Relaxed structures: R-3m RbLuO2(10-14) on R-3m RbDyO2(10-14)

1 cell of RbLuO2(10-14) on 1 of RbDyO2(10-14), with [1-210] along [1-210]; the film is strained by +3.0% and +1.1% in the plane and −0.7% along its normal. The learned potential PET-MAD placed the film on the substrate, for up to three pairs of terminations. DFT then relaxed up to 6 Å on each side of the interface, with the rest of the substrate held and the rest of the film rigid, and the same atoms of each slab alone.

The interface (8 Dy, 8 Lu, 32 O and 16 Rb atoms), relaxed in r2SCAN+rVV10:
64
Lattice="3.4664 0 0 0 7.6131 0 0 0 51.84" pbc="T T F"
Rb 1.742 4.134 6.598
O 3.462 6.509 6.886
Dy 1.731 0.283 7.146
O 3.464 1.851 7.253
O 1.732 0.466 9.322
Dy 3.465 2.004 9.53
Rb 0.003 5.701 9.535
O 1.732 3.46 9.815
O 0 2.028 11.868
Dy 1.733 3.528 12.117
Rb 1.733 7.334 12.117
O 0 5.027 12.367
O 1.733 3.607 14.421
Rb 0 1.3 14.671
Dy 0 5.106 14.671
O 1.733 6.606 14.921
O 0 5.185 16.975
Rb 1.733 2.878 17.225
Dy 1.733 6.685 17.225
O 0 0.571 17.474
O 1.733 6.763 19.529
Dy 0 0.65 19.778
Rb 0 4.456 19.778
O 1.733 2.149 20.028
O 0 0.728 22.083
Dy 1.733 2.227 22.333
Rb 1.736 6.03 22.329
O 0 3.729 22.586
O 1.733 2.301 24.638
Dy 0 3.802 24.893
Rb 3.465 7.581 24.875
O 1.733 5.298 25.166
O 0 3.907 27.182
Rb 1.734 1.516 27.39
Lu 1.733 5.354 27.401
O 0 6.799 27.639
O 1.734 5.435 29.619
Rb 0.001 3.074 29.867
Lu 0 6.868 29.865
O 1.734 0.709 30.121
O 0.001 6.907 32.078
Lu 1.734 0.783 32.331
Rb 1.734 4.594 32.338
O 0 2.277 32.592
O 1.734 0.817 34.556
Lu 0 2.306 34.811
Rb 0.001 6.117 34.817
O 1.733 3.8 35.071
O 0.001 2.34 37.035
Rb 1.734 0.027 37.296
Lu 1.734 3.829 37.29
O 0 5.323 37.55
O 1.734 3.863 39.514
Rb 0.001 1.55 39.775
Lu 0 5.352 39.769
O 1.733 6.846 40.029
O 0 5.413 42.017
Rb 1.735 3.158 42.29
Lu 1.732 6.845 42.283
O 3.465 0.727 42.476
O 1.733 6.973 44.493
Lu 3.464 0.912 44.586
O 1.732 2.235 44.859
Rb 0.003 4.689 45.152

The strained slab of R-3m RbLuO2(10-14) alone (8 Lu, 16 O and 8 Rb atoms), relaxed in r2SCAN+rVV10:
32
Lattice="3.4664 0 0 0 7.6131 0 0 0 32" pbc="T T F"
Rb 1.734 1.462 6.994
O 3.466 3.963 7.244
Lu 1.733 5.281 7.515
O 0 6.789 7.597
O 1.733 5.452 9.595
Rb 0 3.01 9.795
Lu 3.466 6.929 9.803
O 1.733 0.726 10.054
O 0 6.927 12.023
Lu 1.733 0.802 12.277
Rb 1.733 4.613 12.283
O 3.465 2.296 12.538
O 1.733 0.837 14.502
Lu 3.466 2.325 14.756
Rb 0 6.137 14.762
O 1.732 3.819 15.017
O 0 2.36 16.981
Rb 1.733 0.047 17.241
Lu 1.733 3.849 17.235
O 3.465 5.343 17.496
O 1.733 3.883 19.46
Rb 0 1.57 19.721
Lu 3.466 5.372 19.714
O 1.732 6.866 19.975
O 3.466 5.433 21.963
Rb 1.734 3.178 22.235
Lu 1.731 6.865 22.229
O 3.464 0.746 22.421
O 1.732 6.992 24.439
Lu 3.463 0.931 24.531
O 1.731 2.255 24.804
Rb 0.002 4.709 25.098
